Relaxed structures from a DFT study of O at the coincidence interface of Ir(111) with N-terminated wurtzite AlN(000-1)

They can include metastable forms and reference structures, such as a clean host or a free molecule. Learned potentials proposed many of the starting structures, and made any amorphous part.

A periodic cell (Al36Ir69N36O), relaxed in r2SCAN with the first 30 atoms held:
142
Lattice="8.1561 4.7089 0 -8.1561 4.7089 0 0 0 23.4527" pbc="T T T"
N -0.908 1.564 20.079
N -3.626 3.134 20.088
N 1.811 3.134 20.088
N -3.626 6.273 20.079
N 1.811 6.273 20.079
N -0.908 7.843 20.088
N -6.345 4.703 20.174
N -0.908 4.703 20.174
N 4.53 4.703 20.174
Al -2.703 1.592 20.73
Al 2.735 1.592 20.73
Al 0.014 3.104 20.73
Al -2.753 4.704 20.73
Al 2.684 4.704 20.73
Al 8.121 4.704 20.73
Al 0.016 6.301 20.73
Al -2.704 7.813 20.73
Al 2.733 7.813 20.73
Ir -2.273 2.333 23.183
Ir 3.165 2.333 23.183
Ir 0.44 2.362 23.183
Ir -6.345 4.703 23.171
Ir -3.609 4.707 23.183
Ir -0.908 4.703 23.171
Ir 1.828 4.707 23.183
Ir 4.53 4.703 23.171
Ir 7.265 4.707 23.183
Ir 0.446 7.042 23.183
Ir -2.278 7.071 23.183
Ir 3.159 7.071 23.183
Ir -0.912 1.553 1.938
Ir 1.816 1.55 1.927
Ir -5.002 3.904 1.927
Ir -2.274 3.925 1.927
Ir 0.436 3.903 1.926
Ir 3.164 3.925 1.927
Ir 5.873 3.905 1.926
Ir -3.634 6.267 1.939
Ir -0.901 6.26 1.927
Ir 1.806 6.266 1.938
Ir 4.536 6.261 1.928
Ir 0.447 8.631 1.925
Ir -3.635 3.118 4.13
Ir -0.93 3.123 4.138
Ir 1.803 3.126 4.119
Ir -4.988 5.461 4.149
Ir -2.263 5.484 4.138
Ir 0.447 5.459 4.145
Ir 3.176 5.485 4.147
Ir -0.915 7.829 4.116
Ir 1.791 7.835 4.146
Ir 0.455 0.781 4.152
Ir 4.509 3.126 4.152
Ir 5.887 5.463 4.157
Ir 0.44 2.32 6.347
Ir 3.149 2.334 6.346
Ir -2.286 7.04 6.346
Ir -2.271 2.333 6.361
Ir -6.354 4.676 6.358
Ir -3.626 4.69 6.356
Ir -0.914 4.684 6.356
Ir 1.806 4.686 6.363
Ir 4.52 4.69 6.36
Ir 7.246 4.665 6.351
Ir 0.449 7.032 6.351
Ir 3.163 7.044 6.358
Ir 0.454 3.856 8.519
Ir -0.968 6.232 8.532
Ir -0.928 1.506 8.591
Ir 1.764 1.527 8.567
Ir -4.946 3.928 8.557
Ir -2.262 3.86 8.587
Ir 3.139 3.874 8.594
Ir 5.882 3.911 8.558
Ir 1.8 6.216 8.615
Ir -3.662 6.281 8.591
Ir 4.48 6.27 8.579
Ir 0.432 8.53 8.591
Ir 0.294 0.456 10.749
Ir -0.544 2.915 10.727
Ir 4.78 3.164 10.73
Ir 3.082 5.298 10.738
Ir -2.512 5.396 10.736
Ir -5.146 5.741 10.728
Ir 5.735 5.689 10.725
Ir 0.234 6.514 10.775
Ir 2.257 7.907 10.781
O -0.685 4.81 11.229
N -2.676 1.562 12.734
N 5.394 3.179 12.748
N -2.708 4.787 12.748
N 2.727 4.787 12.716
N -5.396 6.276 12.728
N 0.034 0.058 12.766
N 0.024 3.083 12.754
N -5.399 3.185 12.77
N 0.061 6.427 12.845
Al -3.569 3.174 13.208
Al 1.843 3.155 13.189
Al -0.842 4.755 13.179
Al -0.888 1.58 13.333
Al -6.322 4.742 13.293
Al 4.528 4.747 13.292
Al -3.613 6.312 13.322
Al 1.848 6.338 13.328
Al -0.925 7.932 13.256
N -3.598 3.163 15.134
N 1.836 3.165 15.124
N -0.879 4.737 15.124
N -0.898 1.59 15.214
N -6.331 4.733 15.186
N 4.534 4.739 15.183
N -3.614 6.307 15.207
N 1.838 6.309 15.21
N -0.917 7.896 15.172
Al 2.723 1.595 15.749
Al -5.408 3.174 15.749
Al 0.019 3.178 15.721
Al -2.682 4.728 15.723
Al 0.001 6.308 15.72
Al 0.016 0.02 15.764
Al -2.716 1.593 15.753
Al 5.44 3.176 15.762
Al 2.73 4.725 15.751
N -2.721 1.577 17.646
N 2.717 1.578 17.643
N -5.425 3.162 17.644
N 0.008 3.163 17.628
N -2.698 4.716 17.629
N 2.73 4.714 17.645
N -0.002 6.287 17.628
N 5.438 3.162 17.652
N -8.139 4.718 17.653
Al -0.899 1.584 18.194
Al 1.816 3.149 18.209
Al -3.614 3.153 18.209
Al -6.335 4.719 18.238
Al -0.897 4.721 18.229
Al 4.534 4.72 18.24
Al -3.618 6.286 18.194
Al 1.816 6.29 18.191
Al -0.901 7.857 18.207

A periodic cell (Al36Ir69N36O), relaxed in r2SCAN with the first 30 atoms held:
142
Lattice="8.1561 4.7089 0 -8.1561 4.7089 0 0 0 23.4527" pbc="T T T"
N -0.908 1.564 20.079
N -3.626 3.134 20.088
N 1.811 3.134 20.088
N -3.626 6.273 20.079
N 1.811 6.273 20.079
N -0.908 7.843 20.088
N -6.345 4.703 20.174
N -0.908 4.703 20.174
N 4.53 4.703 20.174
Al -2.703 1.592 20.73
Al 2.735 1.592 20.73
Al 0.014 3.104 20.73
Al -2.753 4.704 20.73
Al 2.684 4.704 20.73
Al 8.121 4.704 20.73
Al 0.016 6.301 20.73
Al -2.704 7.813 20.73
Al 2.733 7.813 20.73
Ir -2.273 2.333 23.183
Ir 3.165 2.333 23.183
Ir 0.44 2.362 23.183
Ir -6.345 4.703 23.171
Ir -3.609 4.707 23.183
Ir -0.908 4.703 23.171
Ir 1.828 4.707 23.183
Ir 4.53 4.703 23.171
Ir 7.265 4.707 23.183
Ir 0.446 7.042 23.183
Ir -2.278 7.071 23.183
Ir 3.159 7.071 23.183
Ir -0.906 1.56 1.938
Ir 1.825 1.552 1.927
Ir -4.994 3.908 1.928
Ir -2.268 3.928 1.93
Ir 0.443 3.907 1.929
Ir 3.169 3.927 1.925
Ir 5.879 3.907 1.927
Ir -3.625 6.268 1.942
Ir -0.893 6.264 1.925
Ir 1.814 6.271 1.943
Ir 4.54 6.263 1.927
Ir 0.452 8.637 1.929
Ir 0.465 0.786 4.142
Ir -3.62 3.127 4.122
Ir 1.817 3.126 4.126
Ir 4.52 3.135 4.149
Ir 0.461 5.466 4.149
Ir 3.186 5.491 4.149
Ir 5.898 5.47 4.148
Ir -0.902 7.837 4.121
Ir -0.912 3.131 4.153
Ir -4.979 5.469 4.152
Ir -2.253 5.488 4.153
Ir 1.805 7.843 4.152
Ir -2.247 7.054 6.341
Ir 0.468 7.052 6.349
Ir -2.255 2.34 6.357
Ir 0.468 2.333 6.363
Ir 3.186 2.335 6.368
Ir -6.339 4.689 6.375
Ir -3.615 4.696 6.36
Ir -0.894 4.697 6.352
Ir 1.819 4.691 6.356
Ir 4.54 4.693 6.353
Ir 7.265 4.694 6.354
Ir 3.18 7.055 6.371
Ir -4.896 3.901 8.537
Ir -0.889 1.545 8.613
Ir 1.79 1.573 8.606
Ir -2.203 3.873 8.574
Ir 0.484 3.922 8.592
Ir 3.189 3.876 8.576
Ir 5.935 3.923 8.573
Ir 1.806 6.211 8.598
Ir -3.589 6.288 8.596
Ir -0.915 6.281 8.553
Ir 4.513 6.252 8.57
Ir 0.46 8.588 8.592
O -4.525 4.074 10.539
Ir 0.293 0.55 10.731
Ir -0.652 3.104 10.725
Ir 4.81 3.178 10.737
Ir 3.023 5.232 10.729
Ir -2.295 5.29 10.729
Ir 0.287 5.749 10.733
Ir 5.742 5.702 10.723
Ir 1.932 7.75 10.74
Ir -5.068 5.931 10.8
N -0.007 0.053 12.735
N -0.054 3.145 12.727
N 5.397 3.157 12.743
N -2.714 4.764 12.727
N 2.709 4.757 12.737
N 5.434 6.269 12.715
N 2.723 1.583 12.796
N -0.008 6.255 12.75
N 2.622 7.854 12.757
Al -3.661 3.159 13.153
Al 1.784 3.171 13.21
Al -0.914 7.862 13.187
Al -0.932 1.585 13.301
Al -6.372 4.729 13.295
Al -0.927 4.714 13.288
Al 4.511 4.727 13.277
Al -3.621 6.302 13.321
Al 1.782 6.29 13.316
N -3.644 3.151 15.102
N 1.793 3.154 15.135
N -0.918 7.858 15.124
N -0.925 1.58 15.19
N -6.361 4.723 15.185
N -0.922 4.713 15.18
N 4.515 4.72 15.172
N -3.633 6.289 15.204
N 1.794 6.281 15.204
Al -2.746 1.585 15.733
Al 2.698 1.583 15.741
Al -5.448 3.153 15.732
Al -0.011 3.152 15.746
Al 5.434 3.158 15.741
Al -2.732 4.704 15.738
Al 2.707 4.71 15.746
Al 8.142 4.71 15.742
Al -0.025 6.287 15.743
N 2.703 1.57 17.638
N -0.008 3.149 17.641
N -5.444 3.15 17.634
N 5.431 3.153 17.638
N -2.722 4.703 17.636
N 2.718 4.705 17.641
N 8.152 4.707 17.638
N -0.019 6.278 17.64
N 5.419 6.28 17.632
Al -0.916 1.571 18.195
Al -3.635 3.141 18.21
Al 1.805 3.141 18.21
Al -6.351 4.711 18.23
Al -0.916 4.71 18.233
Al 4.524 4.712 18.233
Al -3.632 6.28 18.192
Al 1.804 6.281 18.193
Al -0.914 7.85 18.21

A periodic cell (Al36Ir69N36O), relaxed in r2SCAN with the first 30 atoms held:
142
Lattice="8.1561 4.7089 0 -8.1561 4.7089 0 0 0 23.4527" pbc="T T T"
N -0.908 1.564 20.079
N -3.626 3.134 20.088
N 1.811 3.134 20.088
N -3.626 6.273 20.079
N 1.811 6.273 20.079
N -0.908 7.843 20.088
N -6.345 4.703 20.174
N -0.908 4.703 20.174
N 4.53 4.703 20.174
Al -2.703 1.592 20.73
Al 2.735 1.592 20.73
Al 0.014 3.104 20.73
Al -2.753 4.704 20.73
Al 2.684 4.704 20.73
Al 8.121 4.704 20.73
Al 0.016 6.301 20.73
Al -2.704 7.813 20.73
Al 2.733 7.813 20.73
Ir -2.273 2.333 23.183
Ir 3.165 2.333 23.183
Ir 0.44 2.362 23.183
Ir -6.345 4.703 23.171
Ir -3.609 4.707 23.183
Ir -0.908 4.703 23.171
Ir 1.828 4.707 23.183
Ir 4.53 4.703 23.171
Ir 7.265 4.707 23.183
Ir 0.446 7.042 23.183
Ir -2.278 7.071 23.183
Ir 3.159 7.071 23.183
Ir -0.909 1.565 1.938
Ir 1.819 1.56 1.929
Ir -5.001 3.913 1.918
Ir -2.27 3.929 1.929
Ir 0.441 3.911 1.922
Ir 3.171 3.934 1.918
Ir 5.879 3.912 1.928
Ir -3.627 6.273 1.932
Ir -0.897 6.264 1.918
Ir 1.809 6.274 1.937
Ir 4.54 6.269 1.923
Ir 0.448 8.64 1.922
Ir 0.461 0.796 4.148
Ir -3.622 3.13 4.115
Ir -0.925 3.138 4.148
Ir 1.806 3.134 4.114
Ir 4.512 3.142 4.137
Ir -4.98 5.472 4.136
Ir -2.254 5.503 4.137
Ir 0.452 5.474 4.136
Ir 3.183 5.497 4.137
Ir 5.898 5.474 4.147
Ir -0.905 7.848 4.114
Ir 1.798 7.854 4.137
Ir 3.176 2.344 6.333
Ir -3.622 4.715 6.334
Ir 1.822 4.71 6.334
Ir 4.52 4.7 6.35
Ir 0.452 7.049 6.334
Ir -2.276 7.06 6.334
Ir 3.162 7.066 6.334
Ir -2.281 2.359 6.359
Ir 0.468 2.361 6.36
Ir -6.334 4.701 6.35
Ir -0.907 4.718 6.351
Ir 7.249 4.688 6.359
Ir -0.906 1.566 8.479
Ir 0.484 3.923 8.529
Ir 4.515 6.304 8.527
Ir 0.438 8.604 8.526
Ir 1.782 1.559 8.577
Ir -4.947 3.928 8.563
Ir -2.244 3.899 8.575
Ir 3.159 3.884 8.563
Ir 5.898 3.952 8.576
Ir -3.624 6.276 8.589
Ir -0.932 6.306 8.565
Ir 1.813 6.276 8.607
O -0.908 1.561 10.57
Ir 4.753 3.117 10.726
Ir -2.392 5.304 10.727
Ir -5.081 5.69 10.727
Ir -0.538 3.576 10.814
Ir -7.501 4.945 10.815
Ir 2.808 5.05 10.779
Ir 5.316 5.586 10.814
Ir 0.256 6.014 10.778
Ir 2.368 7.748 10.777
N -0.011 3.143 12.749
N -8.142 4.706 12.749
N 5.432 6.258 12.749
N 5.385 3.136 12.757
N -2.691 4.747 12.758
N 2.693 4.703 12.809
N -5.413 6.226 12.758
N 0.013 6.294 12.807
N 2.73 7.82 12.808
Al 1.815 3.105 13.234
Al -3.603 3.15 13.234
Al -0.932 7.853 13.233
Al -0.907 1.563 13.271
Al -6.329 4.678 13.311
Al -0.892 4.728 13.311
Al 4.501 4.702 13.312
Al -3.625 6.273 13.319
Al 1.812 6.272 13.342
N -0.907 1.563 15.17
N -3.612 3.14 15.155
N 1.81 3.117 15.155
N -6.343 4.697 15.197
N -0.903 4.706 15.197
N 4.525 4.705 15.197
N -3.626 6.273 15.211
N 1.812 6.272 15.223
N -0.92 7.851 15.155
Al 0.002 3.135 15.747
Al 5.433 6.274 15.747
Al 0 9.408 15.747
Al -5.425 3.137 15.757
Al 5.434 3.141 15.759
Al -2.711 4.701 15.759
Al 2.715 4.689 15.757
Al -5.443 6.266 15.76
Al -0.011 6.282 15.757
N -5.434 3.142 17.649
N -0.003 3.139 17.642
N 5.434 3.143 17.65
N -2.711 4.7 17.65
N 2.723 4.695 17.649
N -0.01 6.272 17.649
N 5.432 6.269 17.642
N 0.005 9.41 17.641
N -5.445 6.266 17.65
Al -0.907 1.564 18.202
Al -3.623 3.134 18.213
Al 1.81 3.131 18.213
Al -6.345 4.702 18.239
Al -0.906 4.703 18.238
Al 4.529 4.704 18.238
Al -3.626 6.273 18.202
Al 1.811 6.273 18.199
Al -0.909 7.845 18.213

A periodic cell (Al36Ir69N36O), relaxed in r2SCAN with the first 30 atoms held:
142
Lattice="8.1561 4.7089 0 -8.1561 4.7089 0 0 0 23.4527" pbc="T T T"
N -0.908 1.564 20.079
N -3.626 3.134 20.088
N 1.811 3.134 20.088
N -3.626 6.273 20.079
N 1.811 6.273 20.079
N -0.908 7.843 20.088
N -6.345 4.703 20.174
N -0.908 4.703 20.174
N 4.53 4.703 20.174
Al -2.703 1.592 20.73
Al 2.735 1.592 20.73
Al 0.014 3.104 20.73
Al -2.753 4.704 20.73
Al 2.684 4.704 20.73
Al 8.121 4.704 20.73
Al 0.016 6.301 20.73
Al -2.704 7.813 20.73
Al 2.733 7.813 20.73
Ir -2.273 2.333 23.183
Ir 3.165 2.333 23.183
Ir 0.44 2.362 23.183
Ir -6.345 4.703 23.171
Ir -3.609 4.707 23.183
Ir -0.908 4.703 23.171
Ir 1.828 4.707 23.183
Ir 4.53 4.703 23.171
Ir 7.265 4.707 23.183
Ir 0.446 7.042 23.183
Ir -2.278 7.071 23.183
Ir 3.159 7.071 23.183
Ir -0.909 1.564 1.941
Ir 1.82 1.559 1.929
Ir -5 3.912 1.921
Ir -2.27 3.93 1.93
Ir 0.441 3.911 1.924
Ir 3.17 3.933 1.922
Ir 5.879 3.912 1.929
Ir -3.627 6.273 1.934
Ir -0.897 6.265 1.922
Ir 1.81 6.273 1.938
Ir 4.54 6.268 1.925
Ir 0.449 8.64 1.924
Ir -3.621 3.13 4.122
Ir 1.805 3.131 4.122
Ir 4.513 3.141 4.141
Ir -4.981 5.473 4.14
Ir -2.255 5.502 4.141
Ir 0.453 5.472 4.139
Ir 3.185 5.498 4.139
Ir 5.897 5.474 4.15
Ir -0.907 7.849 4.122
Ir 1.796 7.854 4.139
Ir 0.461 0.795 4.151
Ir -0.924 3.138 4.151
Ir 3.175 2.346 6.343
Ir -3.624 4.712 6.343
Ir 1.82 4.709 6.337
Ir -2.273 7.059 6.344
Ir 0.452 7.051 6.337
Ir 3.163 7.063 6.337
Ir -2.275 2.354 6.37
Ir 0.461 2.358 6.37
Ir -6.334 4.703 6.353
Ir -0.909 4.716 6.353
Ir 4.522 4.698 6.352
Ir 7.25 4.695 6.37
Ir -0.906 1.568 8.532
Ir 0.483 3.938 8.538
Ir 4.503 6.296 8.536
Ir 0.45 8.597 8.535
Ir 1.784 1.571 8.577
Ir -4.947 3.934 8.566
Ir -2.256 3.895 8.575
Ir 3.164 3.881 8.567
Ir 5.907 3.945 8.577
Ir -3.624 6.275 8.6
Ir -0.937 6.303 8.569
Ir 1.813 6.277 8.596
Ir 4.772 3.131 10.727
Ir -2.39 5.281 10.728
Ir -5.103 5.699 10.728
Ir -0.542 3.45 10.776
Ir -7.607 5.005 10.78
Ir 2.886 5.111 10.761
Ir 5.421 5.648 10.779
Ir 0.27 5.912 10.759
Ir 2.278 7.786 10.759
O -0.909 1.558 11.251
N 5.393 3.133 12.748
N -2.698 4.741 12.748
N -5.416 6.234 12.748
N 0.006 3.214 12.769
N 2.701 4.711 12.774
N 5.359 6.239 12.771
N 0.015 6.28 12.771
N 2.717 7.823 12.773
N 0.067 9.361 12.771
Al -0.908 1.562 13.188
Al -3.621 3.145 13.228
Al 1.818 3.122 13.228
Al -0.92 7.839 13.227
Al -6.313 4.68 13.32
Al -0.904 4.74 13.319
Al 4.495 4.686 13.32
Al -3.626 6.273 13.311
Al 1.811 6.272 13.326
N -0.908 1.563 15.13
N -3.62 3.142 15.15
N 1.815 3.123 15.149
N -0.918 7.843 15.149
N -6.334 4.699 15.201
N -0.909 4.714 15.201
N 4.521 4.695 15.202
N -3.626 6.272 15.203
N 1.811 6.272 15.21
Al -0.003 3.13 15.726
Al 5.439 6.272 15.726
Al -0.003 9.414 15.726
Al -5.426 3.135 15.76
Al -2.717 4.701 15.758
Al 2.713 4.691 15.759
Al -5.442 6.271 15.759
Al -0.01 6.281 15.76
Al -2.72 7.845 15.758
N -5.436 3.14 17.65
N -0.004 3.137 17.63
N 5.436 3.141 17.649
N -2.713 4.7 17.65
N 2.721 4.697 17.65
N -5.445 6.269 17.65
N -0.008 6.272 17.65
N 5.434 6.269 17.63
N 0.003 9.412 17.63
Al -0.908 1.564 18.196
Al -3.622 3.131 18.21
Al 1.807 3.131 18.21
Al -6.347 4.703 18.233
Al -0.906 4.701 18.233
Al 4.531 4.705 18.233
Al -3.626 6.273 18.203
Al 1.811 6.273 18.201
Al -0.908 7.847 18.21

A periodic cell (Al36Ir69N36O), relaxed in r2SCAN with the first 30 atoms held:
142
Lattice="8.1561 4.7089 0 -8.1561 4.7089 0 0 0 23.4527" pbc="T T T"
N -0.908 1.564 20.079
N -3.626 3.134 20.088
N 1.811 3.134 20.088
N -3.626 6.273 20.079
N 1.811 6.273 20.079
N -0.908 7.843 20.088
N -6.345 4.703 20.174
N -0.908 4.703 20.174
N 4.53 4.703 20.174
Al -2.703 1.592 20.73
Al 2.735 1.592 20.73
Al 0.014 3.104 20.73
Al -2.753 4.704 20.73
Al 2.684 4.704 20.73
Al 8.121 4.704 20.73
Al 0.016 6.301 20.73
Al -2.704 7.813 20.73
Al 2.733 7.813 20.73
Ir -2.273 2.333 23.183
Ir 3.165 2.333 23.183
Ir 0.44 2.362 23.183
Ir -6.345 4.703 23.171
Ir -3.609 4.707 23.183
Ir -0.908 4.703 23.171
Ir 1.828 4.707 23.183
Ir 4.53 4.703 23.171
Ir 7.265 4.707 23.183
Ir 0.446 7.042 23.183
Ir -2.278 7.071 23.183
Ir 3.159 7.071 23.183
Ir -0.914 1.566 1.943
Ir 1.815 1.562 1.929
Ir -5.003 3.914 1.927
Ir -2.275 3.934 1.929
Ir 0.435 3.914 1.93
Ir 3.164 3.933 1.93
Ir 5.873 3.913 1.928
Ir -3.631 6.273 1.943
Ir -0.9 6.269 1.928
Ir 1.807 6.276 1.94
Ir 4.536 6.269 1.93
Ir 0.443 8.643 1.931
Ir -3.636 3.139 4.123
Ir 1.802 3.137 4.129
Ir -0.917 7.847 4.128
Ir 0.455 0.796 4.152
Ir -0.93 3.147 4.154
Ir 4.506 3.146 4.154
Ir -4.994 5.479 4.151
Ir -2.266 5.506 4.151
Ir 0.446 5.479 4.154
Ir 3.167 5.5 4.155
Ir 5.882 5.479 4.152
Ir 1.787 7.853 4.154
Ir -2.281 2.357 6.359
Ir 0.435 2.358 6.371
Ir 3.155 2.358 6.359
Ir -6.361 4.712 6.365
Ir -3.647 4.712 6.351
Ir -0.92 4.713 6.362
Ir 1.799 4.705 6.37
Ir 4.519 4.706 6.365
Ir 7.235 4.713 6.36
Ir -2.277 7.066 6.363
Ir 0.436 7.065 6.365
Ir 3.155 7.065 6.353
Ir -2.278 3.924 8.53
Ir -0.928 1.56 8.606
Ir 1.764 1.589 8.593
Ir -4.977 3.942 8.573
Ir 0.477 3.95 8.614
Ir 3.169 3.885 8.594
Ir 5.909 3.947 8.582
Ir -3.65 6.29 8.614
Ir -0.949 6.289 8.6
Ir 1.798 6.288 8.615
Ir 4.475 6.28 8.56
Ir 0.436 8.608 8.586
Ir 0.331 0.555 10.728
Ir 4.857 3.127 10.738
Ir -0.692 3.167 10.744
Ir 3.024 5.245 10.727
Ir -2.451 5.308 10.743
Ir -5.142 5.721 10.729
Ir 0.346 5.721 10.729
Ir 2.067 7.854 10.719
Ir 5.686 5.702 10.769
O -2.674 3.035 11.084
N -8.093 4.716 12.723
N 2.742 4.713 12.726
N -5.404 6.249 12.728
N 0.067 6.252 12.726
N -2.731 7.827 12.739
N 2.748 7.828 12.69
N -0.05 3.122 12.754
N -2.653 4.834 12.777
N 5.507 6.102 12.824
Al -3.506 3.117 13.02
Al 1.807 3.125 13.182
Al -0.884 7.837 13.178
Al -0.867 1.52 13.328
Al 4.527 4.645 13.323
Al -6.295 4.683 13.271
Al -0.87 4.729 13.3
Al -3.62 6.294 13.331
Al 1.86 6.275 13.295
N -3.586 3.127 15.064
N 1.82 3.126 15.118
N -0.89 7.837 15.118
N -0.877 1.548 15.209
N -6.317 4.691 15.165
N -0.879 4.706 15.187
N 4.532 4.678 15.205
N -3.619 6.276 15.212
N 1.838 6.271 15.183
Al -5.383 3.133 15.712
Al 0.018 3.134 15.743
Al -2.704 4.682 15.716
Al 2.726 4.686 15.747
Al -5.437 6.27 15.742
Al 0.016 6.277 15.739
Al 5.441 6.271 15.713
Al 0.028 9.389 15.742
Al -2.695 7.839 15.755
N -5.418 3.138 17.623
N 0.009 3.139 17.64
N -2.704 4.693 17.627
N 2.728 4.693 17.642
N -5.441 6.267 17.639
N 0.005 6.27 17.637
N 5.437 6.267 17.626
N -2.704 7.846 17.648
N 0.02 9.399 17.639
Al -0.9 1.559 18.187
Al -3.612 3.129 18.204
Al 1.817 3.13 18.212
Al -6.331 4.696 18.228
Al -0.9 4.702 18.225
Al 4.539 4.702 18.225
Al -3.617 6.266 18.189
Al 1.824 6.274 18.191
Al -0.895 7.839 18.212

A periodic cell (Al36Ir69N36O), relaxed in r2SCAN with the first 30 atoms held:
142
Lattice="8.1561 4.7089 0 -8.1561 4.7089 0 0 0 23.4527" pbc="T T T"
N -0.908 1.564 20.079
N -3.626 3.134 20.088
N 1.811 3.134 20.088
N -3.626 6.273 20.079
N 1.811 6.273 20.079
N -0.908 7.843 20.088
N -6.345 4.703 20.174
N -0.908 4.703 20.174
N 4.53 4.703 20.174
Al -2.703 1.592 20.73
Al 2.735 1.592 20.73
Al 0.014 3.104 20.73
Al -2.753 4.704 20.73
Al 2.684 4.704 20.73
Al 8.121 4.704 20.73
Al 0.016 6.301 20.73
Al -2.704 7.813 20.73
Al 2.733 7.813 20.73
Ir -2.273 2.333 23.183
Ir 3.165 2.333 23.183
Ir 0.44 2.362 23.183
Ir -6.345 4.703 23.171
Ir -3.609 4.707 23.183
Ir -0.908 4.703 23.171
Ir 1.828 4.707 23.183
Ir 4.53 4.703 23.171
Ir 7.265 4.707 23.183
Ir 0.446 7.042 23.183
Ir -2.278 7.071 23.183
Ir 3.159 7.071 23.183
Ir -0.912 1.565 1.944
Ir 1.821 1.556 1.932
Ir -4.998 3.91 1.929
Ir -2.268 3.928 1.93
Ir 0.437 3.91 1.93
Ir 3.168 3.932 1.928
Ir 5.878 3.91 1.931
Ir -3.626 6.271 1.939
Ir -0.899 6.267 1.931
Ir 1.808 6.272 1.941
Ir 4.54 6.266 1.931
Ir 0.446 8.64 1.927
Ir -3.626 3.134 4.125
Ir 1.812 3.135 4.123
Ir 4.515 3.124 4.135
Ir 0.455 5.473 4.147
Ir -0.909 7.84 4.127
Ir 0.463 0.789 4.151
Ir -0.924 3.144 4.161
Ir -4.983 5.472 4.154
Ir -2.257 5.497 4.16
Ir 3.184 5.493 4.154
Ir 5.889 5.473 4.16
Ir 1.798 7.847 4.153
Ir -2.269 2.351 6.361
Ir 0.451 2.351 6.359
Ir 3.169 2.354 6.354
Ir -6.352 4.706 6.357
Ir -3.628 4.707 6.369
Ir -0.926 4.699 6.402
Ir 1.803 4.708 6.352
Ir 4.525 4.71 6.388
Ir 7.246 4.704 6.355
Ir -2.272 7.067 6.366
Ir 0.442 7.059 6.351
Ir 3.164 7.056 6.352
Ir -5.024 3.989 8.549
Ir -0.867 1.566 8.608
Ir 1.789 1.588 8.585
Ir -2.24 3.877 8.635
Ir 0.49 3.942 8.572
Ir 3.164 3.886 8.573
Ir 5.927 3.938 8.577
Ir -3.637 6.289 8.632
Ir -0.948 6.294 8.597
Ir 1.786 6.279 8.622
Ir 4.451 6.267 8.556
Ir 0.441 8.581 8.584
O -3.336 2.717 10.209
Ir 0.311 0.524 10.741
Ir -0.536 3.133 10.736
Ir 4.824 3.157 10.731
Ir 2.978 5.191 10.74
Ir -2.364 5.337 10.742
Ir -5.129 5.733 10.73
Ir 0.32 5.721 10.737
Ir 5.773 5.719 10.719
Ir 2.066 7.854 10.726
N 0.021 0.025 12.742
N -0.018 3.126 12.746
N 5.41 3.141 12.737
N 2.732 4.731 12.746
N -2.693 4.752 12.723
N -5.41 6.249 12.727
N 0.026 6.25 12.736
N 2.687 7.843 12.721
N 5.47 6.245 12.751
Al -3.615 3.141 13.156
Al 1.82 3.132 13.194
Al -0.902 7.846 13.184
Al -0.901 1.562 13.307
Al -6.336 4.706 13.276
Al -0.897 4.703 13.275
Al 4.537 4.712 13.28
Al -3.618 6.281 13.299
Al 1.818 6.278 13.3
N -3.62 3.138 15.104
N 1.819 3.133 15.126
N -0.902 7.843 15.12
N -0.899 1.565 15.196
N -6.337 4.705 15.171
N -0.901 4.704 15.171
N 4.534 4.705 15.176
N -3.621 6.276 15.188
N 1.817 6.275 15.189
Al 2.716 1.567 15.739
Al -5.424 3.142 15.732
Al 0.011 3.14 15.738
Al -2.713 4.696 15.73
Al 2.725 4.696 15.738
Al -0.004 6.277 15.735
Al 5.432 6.28 15.73
Al -2.709 7.852 15.737
Al 0.008 9.404 15.737
N -5.433 3.143 17.632
N 0.004 3.143 17.636
N 5.441 3.143 17.635
N -2.711 4.698 17.631
N 2.726 4.699 17.636
N -5.443 6.27 17.637
N -0.006 6.271 17.634
N 5.43 6.273 17.632
N 0.009 9.407 17.636
Al -0.905 1.565 18.191
Al -3.623 3.135 18.207
Al 1.814 3.135 18.208
Al -6.341 4.703 18.23
Al -0.905 4.704 18.229
Al 4.533 4.705 18.229
Al -3.623 6.273 18.192
Al 1.814 6.274 18.192
Al -0.905 7.843 18.208
